Relaxed structures from a DFT study of gaseous CO(OH)2; name: carbonic acid

They can include metastable forms and fragments. An ion may have rearranged or come apart. Learned potentials proposed many of the starting structures.

The neutral form of the molecule with SMILES OC(O)=O (1 C, 2 H and 3 O atoms, singlet), relaxed in ωB97X-D3(BJ):
6
pbc="F F F"
O -1.105 -0.621 0.1
C 0.006 0.117 0.013
O 1.042 -0.685 -0.248
O 0.063 1.311 0.148
H -1.826 -0.007 0.289
H 1.82 -0.115 -0.302

The cation of the molecule with SMILES OC(O)=O (1 C, 2 H and 3 O atoms, charge +1, doublet), relaxed in ωB97X-D3(BJ):
6
pbc="F F F"
O -1.209 0.091 0.485
C -0.031 0.292 0.062
O 0.711 -0.651 -0.388
O 0.419 1.5 0.096
H -1.494 -0.844 0.435
H 1.604 -0.387 -0.689

The neutral form of the molecule with SMILES [O]C(=O)O (1 C, 1 H and 3 O atoms, doublet), relaxed in ωB97X-D3(BJ):
5
pbc="F F F"
O -1.33 -0.58 -0.617
C -0.35 0.022 -0.089
O -0.59 1.157 0.319
O 0.817 -0.597 -0.02
H 1.452 -0.003 0.406

The anion of the molecule with SMILES [O]C(=O)O (1 C, 1 H and 3 O atoms, charge -1, singlet), relaxed in ωB97X-D3(BJ):
5
pbc="F F F"
O -0.847 -0.795 -0.625
C -0.333 0.254 -0.178
O -0.672 1.438 -0.249
O 0.88 0.029 0.554
H 0.973 -0.927 0.498
